Relaxed crystal structures

Cs2BrCl (R-3m), relaxed in r2SCAN:
{"group": "R-3m", "cell": {"a": 5.062, "c": 24.806}, "sites": [["Cs", "6c", 0, 0, 0.254], ["Cl", "3a", 0, 0, 0], ["Br", "3b", 0, 0, 0.5]]}

CsPbBr2Cl (Pnma), relaxed in r2SCAN+rVV10:
{"group": "Pnma", "cell": {"a": 8.389, "b": 11.077, "c": 8.117}, "sites": [["Cs", "4c", 0.0657, 0.25, 1.0001], ["Pb", "4b", 0, 0, 0.5], ["Cl", "4c", 0.479, 0.25, 0.0825], ["Br", "8d", 0.2924, 0.0435, 0.7047]]}

Cs6AsBr2Cl (P21/c), relaxed in r2SCAN+rVV10:
{"group": "P2_1/n", "cell": {"a": 8.919, "b": 9.329, "c": 12.202, "beta": 99.56}, "sites": [["As", "2a", 0, 0, 0], ["Cl", "2d", 0, 0, 0.5], ["Br", "4e", 0.5385, 0.9062, 0.2263], ["Cs", "4e", 0.1792, 0.0802, 0.266], ["Cs", "4e", 0.6879, 0.1796, 0.0643], ["Cs", "4e", 0.1887, 0.2961, 0.9051]]}

Rb5I3BrCl (R3m), relaxed in r2SCAN+rVV10:
{"group": "R3m", "cell": {"a": 4.913, "c": 63.059}, "sites": [["Cl", "3a", 0, 0, 0], ["Rb", "3a", 0, 0, 0.361], ["I", "3a", 0, 0, 0.7298], ["Rb", "3a", 0, 0, 0.0995], ["Br", "3a", 0, 0, 0.7981], ["Rb", "3a", 0, 0, 0.4957], ["I", "3a", 0, 0, 0.1979], ["Rb", "3a", 0, 0, 0.9007], ["I", "3a", 0, 0, 0.2703], ["Rb", "3a", 0, 0, 0.639]]}

Rb5I3BrCl (Imm2), relaxed in r2SCAN+rVV10:
{"group": "Imm2", "cell": {"a": 4.953, "b": 7.118, "c": 25.091}, "sites": [["Cl", "2a", 0, 0, 0], ["Br", "2a", 0, 0, 0.5983], ["I", "2a", 0, 0, 0.1919], ["I", "2a", 0, 0, 0.802], ["I", "2a", 0, 0, 0.4029], ["Rb", "2b", 0, 0.5, 0.0063], ["Rb", "2b", 0, 0.5, 0.5865], ["Rb", "2b", 0, 0.5, 0.1945], ["Rb", "2b", 0, 0.5, 0.7975], ["Rb", "2b", 0, 0.5, 0.4103]]}

Rb5I3BrCl (I4mm), relaxed in r2SCAN+rVV10:
{"group": "I4mm", "cell": {"a": 5.032, "c": 35.25}, "sites": [["Cl", "2a", 0, 0, 0], ["Rb", "2a", 0, 0, 0.0925], ["I", "2a", 0, 0, 0.1951], ["Rb", "2a", 0, 0, 0.2982], ["I", "2a", 0, 0, 0.4008], ["Rb", "2a", 0, 0, 0.5017], ["Br", "2a", 0, 0, 0.5967], ["Rb", "2a", 0, 0, 0.6945], ["I", "2a", 0, 0, 0.7997], ["Rb", "2a", 0, 0, 0.9057]]}

Cs6BrCl (Fm-3m), relaxed in r2SCAN+rVV10:
{"group": "Fm-3m", "cell": {"a": 14.077}, "sites": [["Cl", "4a", 0, 0, 0], ["Br", "4b", 0.5, 0.5, 0.5], ["Cs", "24e", 0.2459, 0, 0]]}
